Relaxed point defects in Pd8Cu2In (C2/m)

Each is one defect in a periodic cell, named by the atoms that it adds and removes. Nearby atoms may have rearranged, and its site needn't be the most stable one. Unless it was free, the lattice is the bulk crystal's, which may come from another functional.

One interstitial H atom (Cu8HIn4Pd32), relaxed in r2SCAN with the lattice free:
45
Lattice="-5.1246 -1.97 -5.9272 6.9357 -5.9154 -0.027 -1.8104 -7.8881 5.9582" pbc="T T T"
Pd -3.491 -3.935 -4.761
Pd 0.654 -5.901 -4.345
Cu -1.993 -5.907 -3.807
Pd 2.329 -7.875 -3.216
Pd -4.604 -5.902 -3.189
Pd -0.509 -7.872 -2.773
Pd -0.519 -3.942 -2.789
Cu -3.118 -7.868 -2.162
Cu 3.803 -5.899 -2.181
Cu -3.137 -3.938 -2.153
Pd 1.165 -9.842 -1.645
Pd -5.763 -7.872 -1.617
Pd 1.168 -5.903 -1.649
Pd -1.619 -9.843 -1.204
Pd -1.623 -5.899 -1.204
Pd -1.633 -1.961 -1.193
Pd -4.224 -9.836 -0.496
Pd 2.701 -7.876 -0.525
Pd -4.235 -5.894 -0.501
Pd 2.708 -3.944 -0.527
In 0.005 -11.821 -0.019
In -6.925 -9.839 0.018
In 0.004 -7.866 -0.02
In 0.007 -3.939 -0.015
Pd -2.699 -11.827 0.473
Pd 4.24 -9.847 0.472
Pd -2.696 -7.855 0.477
Pd 4.245 -5.908 0.47
Pd 1.634 -13.785 1.168
Pd 1.629 -9.842 1.165
Pd 1.633 -5.902 1.164
Pd -1.149 -9.843 1.592
Pd 5.783 -7.879 1.587
Pd -1.155 -5.902 1.614
Cu 3.134 -11.809 2.121
Cu -3.835 -9.845 2.131
Cu 3.14 -7.875 2.12
Pd 0.537 -11.825 2.738
Pd 0.54 -7.864 2.738
Pd 4.617 -9.847 3.158
Pd -2.326 -7.862 3.173
H -2.219 -9.851 3.283
Cu 2.012 -9.846 3.763
Pd -0.614 -9.846 4.322
Pd 3.505 -11.822 4.726

One interstitial B atom (BCu12In6Pd48), relaxed in r2SCAN with the lattice free:
67
Lattice="-5.1322 -5.9223 -5.9395 5.1322 -5.9222 5.9395 -13.8955 0 0.0609" pbc="T T T"
Pd -7.839 -5.935 -5.464
Pd -10.443 -5.905 -4.732
Pd -13.243 -5.906 -4.296
Cu -8.955 -7.899 -3.781
Cu -15.864 -5.935 -3.775
Cu -8.974 -3.935 -3.772
Pd -11.564 -7.883 -3.177
Pd -4.604 -5.97 -3.188
Pd -11.566 -3.935 -3.176
B -4.729 -3.935 -3.24
Pd -7.506 -5.935 -2.752
Pd -14.405 -7.888 -2.732
Pd -14.402 -3.935 -2.723
Cu -3.116 -7.912 -2.168
Cu -10.092 -5.914 -2.131
Cu -3.042 -3.935 -2.113
Pd -12.732 -9.857 -1.609
Pd -5.781 -7.893 -1.617
Pd -12.729 -5.904 -1.604
Pd -5.861 -3.935 -1.558
Pd -12.729 -1.966 -1.604
Pd -1.612 -9.857 -1.218
Pd -8.578 -7.897 -1.176
Pd -1.631 -5.92 -1.216
Pd -8.591 -3.935 -1.182
Pd -1.631 -1.951 -1.216
Pd -4.225 -9.857 -0.495
Pd -11.188 -7.876 -0.483
Pd -4.254 -5.914 -0.474
Pd -11.195 -3.935 -0.483
Pd -4.254 -1.956 -0.474
In -6.929 -9.857 0.015
In -13.894 -7.855 0.01
In -6.963 -5.947 0.022
In -13.902 -3.935 0.036
In -6.963 -1.924 0.022
Pd -9.625 -9.857 0.513
Pd -2.707 -7.857 0.475
Pd -9.653 -5.906 0.511
Pd -2.709 -3.935 0.499
Pd -9.653 -1.964 0.511
Pd -12.223 -9.857 1.171
Pd -5.311 -7.887 1.207
Pd -12.262 -5.896 1.21
Pd -5.327 -3.935 1.204
Pd -12.262 -1.974 1.21
Pd -1.263 -9.857 1.56
Pd -8.11 -7.887 1.643
Pd -1.175 -5.902 1.613
Pd -8.108 -3.935 1.624
Pd -1.175 -1.968 1.613
Cu -10.731 -7.857 2.165
Cu -3.823 -5.894 2.159
Cu -10.757 -3.935 2.173
Pd 0.517 -3.935 2.737
Pd 0.528 -7.823 2.752
Pd -6.432 -5.909 2.762
Pd -2.374 -7.857 3.188
Pd -9.272 -5.904 3.207
Pd -2.328 -3.935 3.198
Cu -4.96 -7.879 3.809
Cu 2.016 -5.88 3.772
Cu -4.958 -3.935 3.81
Pd -0.649 -5.899 4.322
Pd -3.446 -5.896 4.764
Pd -6.056 -5.916 5.457
In -8.762 -5.938 5.949

One interstitial N atom (Cu12In6NPd48), relaxed in r2SCAN with the lattice free:
67
Lattice="-5.1163 -5.9308 -5.9369 5.1163 -5.9308 5.937 -13.8721 0 0.0777" pbc="T T T"
Pd -7.806 -5.93 -5.436
Pd -10.414 -5.921 -4.703
Pd -13.209 -5.923 -4.271
Cu -8.936 -7.926 -3.755
Cu -15.817 -5.971 -3.751
Cu -8.926 -3.956 -3.757
Pd -4.584 -5.992 -3.181
Pd -11.537 -7.905 -3.145
Pd -11.532 -3.956 -3.147
N -4.662 -3.956 -3.149
Pd -14.377 -7.914 -2.706
Pd -7.504 -5.965 -2.727
Pd -14.378 -3.956 -2.693
Cu -3.113 -7.939 -2.151
Cu -10.073 -5.937 -2.097
Cu -3.051 -3.956 -2.089
Pd -12.707 -9.887 -1.577
Pd -5.773 -7.923 -1.605
Pd -12.703 -5.919 -1.579
Pd -12.703 -1.993 -1.579
Pd -5.85 -3.956 -1.526
Pd -1.605 -9.887 -1.19
Pd -1.633 -5.941 -1.203
Pd -1.633 -1.971 -1.203
Pd -8.564 -7.928 -1.148
Pd -8.564 -3.956 -1.148
Pd -4.219 -9.887 -0.481
Pd -11.17 -3.956 -0.451
Pd -11.174 -7.902 -0.446
Pd -4.242 -5.964 -0.437
Pd -4.242 -1.947 -0.437
In -6.918 -9.887 0.034
In -13.872 -7.859 0.011
In -0.012 -3.956 -0.011
In -6.946 -5.974 0.05
In -6.946 -1.937 0.05
Pd -9.622 -9.887 0.544
Pd -2.69 -7.912 0.501
Pd -9.635 -5.928 0.537
Pd -2.709 -3.956 0.514
Pd -9.635 -1.983 0.537
Pd -12.213 -9.887 1.212
Pd -5.298 -7.922 1.234
Pd -12.243 -5.914 1.247
Pd -5.322 -3.956 1.226
Pd -12.243 -1.998 1.247
Pd -1.18 -9.887 1.619
Pd -1.171 -5.932 1.628
Pd -1.171 -1.979 1.628
Pd -8.093 -7.919 1.666
Pd -8.092 -3.956 1.655
Cu -10.7 -7.871 2.186
Cu -3.82 -5.917 2.182
Cu -10.737 -3.956 2.208
Pd 0.532 -7.851 2.756
Pd -6.421 -5.937 2.792
Pd 0.509 -3.956 2.751
Pd -2.387 -7.878 3.21
Pd -9.261 -5.928 3.23
Pd -2.33 -3.956 3.21
Cu -4.957 -7.905 3.84
Cu 2.003 -5.903 3.786
Cu -4.954 -3.956 3.831
Pd -0.657 -5.92 4.332
Pd -3.448 -5.915 4.789
Pd -6.058 -5.94 5.49
In -8.756 -5.983 5.948

One interstitial He atom (Cu12HeIn6Pd48), relaxed in r2SCAN with the lattice free:
67
Lattice="-5.1479 -5.8982 -5.9483 5.1483 -5.8976 5.9474 -13.9365 0.0002 0.0595" pbc="T T T"
Pd -7.847 -5.905 -5.451
Pd -10.462 -5.902 -4.739
Pd -13.261 -5.92 -4.299
Cu -8.961 -7.881 -3.762
Cu -15.894 -6.07 -3.812
Cu -8.94 -3.937 -3.8
Pd -11.577 -7.877 -3.187
Pd -4.607 -5.882 -3.198
He -16.206 -3.961 -3.202
Pd -11.508 -3.937 -3.161
Pd -14.422 -7.886 -2.71
Pd -7.487 -5.917 -2.749
Pd -14.179 -3.934 -2.666
Cu -3.126 -7.862 -2.166
Cu -10.089 -5.932 -2.138
Cu -3.42 -3.93 -1.84
Pd -12.747 -9.835 -1.646
Pd -5.78 -7.864 -1.617
Pd -12.717 -5.935 -1.585
Pd -5.91 -3.936 -1.6
Pd -12.716 -1.938 -1.584
Pd -1.622 -9.835 -1.2
Pd -8.587 -7.874 -1.156
Pd -1.631 -5.869 -1.232
Pd -8.644 -3.938 -1.195
Pd -1.633 -2.006 -1.231
Pd -4.24 -9.835 -0.499
Pd -11.208 -7.881 -0.48
Pd -4.267 -5.925 -0.46
Pd -11.241 -3.938 -0.462
Pd -4.269 -1.945 -0.457
In -6.947 -9.834 0.042
In -13.951 -7.838 0.03
In -6.975 -5.91 0.013
In -0.014 -3.938 0.006
In -6.976 -1.963 0.013
In -13.95 -0.034 0.03
Pd -9.666 -9.834 0.542
Pd -2.7 -7.866 0.495
Pd -9.681 -5.889 0.515
Pd -9.681 -1.988 0.514
Pd -2.704 -3.936 0.591
Pd -12.414 -9.833 1.072
Pd -5.313 -7.868 1.208
Pd -12.318 -5.888 1.225
Pd -5.332 -3.936 1.195
Pd -12.32 -1.989 1.223
Pd -1.18 -9.834 1.631
Pd -8.111 -7.85 1.648
Pd -1.16 -5.909 1.635
Pd -8.129 -3.938 1.625
Pd -1.159 -1.964 1.635
Cu -10.748 -7.716 2.14
Cu -3.813 -5.889 2.185
Cu -10.785 -3.937 2.198
Pd 0.54 -7.887 2.75
Pd -6.429 -5.895 2.761
Pd 0.529 -3.937 2.76
Pd -2.339 -7.854 3.199
Pd -9.277 -5.889 3.238
Pd -2.304 -3.936 3.247
Cu -4.94 -7.839 3.81
Cu 2.021 -5.911 3.783
Cu -4.941 -3.936 3.813
Pd -0.634 -5.906 4.331
Pd -3.439 -5.896 4.792
Pd -6.06 -5.89 5.469

One interstitial O atom (Cu12In6OPd48), relaxed in r2SCAN with the lattice free:
67
Lattice="-5.1711 -5.9167 -5.9595 5.1575 -5.9071 5.9619 -13.9379 -0.0158 0.0226" pbc="T T T"
Pd -7.868 -5.928 -5.456
Pd -10.477 -5.924 -4.737
Pd -13.267 -5.929 -4.324
Cu -15.933 -6.118 -4.024
Cu -8.993 -7.904 -3.788
Cu -8.96 -3.955 -3.802
Pd -11.61 -7.899 -3.191
Pd -4.697 -5.943 -3.216
Pd -11.542 -3.941 -3.189
Pd -7.512 -5.934 -2.758
Pd -14.47 -7.904 -2.739
Pd -14.252 -3.847 -2.746
O -15.934 -4.92 -2.628
Cu -3.173 -7.923 -2.148
Cu -10.126 -5.94 -2.14
Cu -3.38 -3.796 -2.078
Pd -12.781 -9.861 -1.633
Pd -5.814 -7.899 -1.615
Pd -12.777 -5.928 -1.613
Pd -5.88 -3.937 -1.606
Pd -12.71 -1.954 -1.624
Pd -1.644 -9.862 -1.189
Pd -8.611 -7.887 -1.18
Pd -8.634 -3.962 -1.198
Pd -1.611 -1.974 -1.189
Pd -1.62 -6.006 -1
Pd -4.265 -9.873 -0.486
Pd -11.23 -7.889 -0.494
Pd -4.266 -5.931 -0.496
Pd -11.244 -3.969 -0.49
Pd -4.274 -1.951 -0.475
In -6.972 -9.856 0.027
In -13.921 -7.942 0.041
In -6.975 -5.908 -0.01
In 0.001 -3.941 0.035
In -6.979 -1.974 0.02
Pd -9.679 -9.837 0.515
Pd -2.726 -7.926 0.541
Pd -9.691 -5.916 0.513
Pd -2.708 -3.94 0.534
Pd -9.683 -2.014 0.467
Pd -12.334 -9.859 1.183
Pd -5.332 -7.884 1.196
Pd -12.311 -5.925 1.213
Pd -5.332 -3.941 1.19
Pd -12.336 -2.027 1.18
Pd -1.172 -9.868 1.648
Pd -8.104 -7.844 1.615
Pd -8.141 -3.949 1.634
Pd -1.174 -1.979 1.639
Pd -1.17 -5.924 1.68
Cu -10.794 -7.86 2.166
Cu -3.822 -5.906 2.167
Cu -10.793 -3.955 2.179
Pd -6.441 -5.898 2.736
Pd 0.472 -7.845 2.763
Pd 0.524 -3.954 2.782
Pd -2.353 -7.883 3.224
Pd -9.3 -5.923 3.217
Pd -2.328 -3.941 3.228
Cu -4.942 -7.863 3.792
Cu 2.014 -5.921 3.808
Cu -4.948 -3.94 3.808
Pd -0.656 -5.907 4.364
Pd -3.438 -5.903 4.788
Pd -6.055 -5.902 5.404
In -8.765 -5.924 5.973
